Relaxed crystal structures

Ti6IrAu (Pm-3), relaxed in r2SCAN:
{"group": "Pm-3", "cell": {"a": 5.05}, "sites": [["Ti", "6f", 0.2467, 0, 0.5], ["Ir", "1a", 0, 0, 0], ["Au", "1b", 0.5, 0.5, 0.5]]}

Ti5Ru3 (P4/mmm), relaxed in r2SCAN:
{"group": "P4/mmm", "cell": {"a": 3.073, "c": 12.664}, "sites": [["Ti", "1a", 0, 0, 0], ["Ti", "2g", 0, 0, 0.2394], ["Ti", "2h", 0.5, 0.5, 0.381], ["Ru", "1b", 0, 0, 0.5], ["Ru", "2h", 0.5, 0.5, 0.1215]]}

Ti5Ru3 (P4/mmm), relaxed in r2SCAN:
{"group": "P4/mmm", "cell": {"a": 3.064, "c": 12.835}, "sites": [["Ru", "1a", 0, 0, 0], ["Ti", "2h", 0.5, 0.5, 0.1196], ["Ru", "2g", 0, 0, 0.2398], ["Ti", "2h", 0.5, 0.5, 0.3569], ["Ti", "1b", 0, 0, 0.5]]}
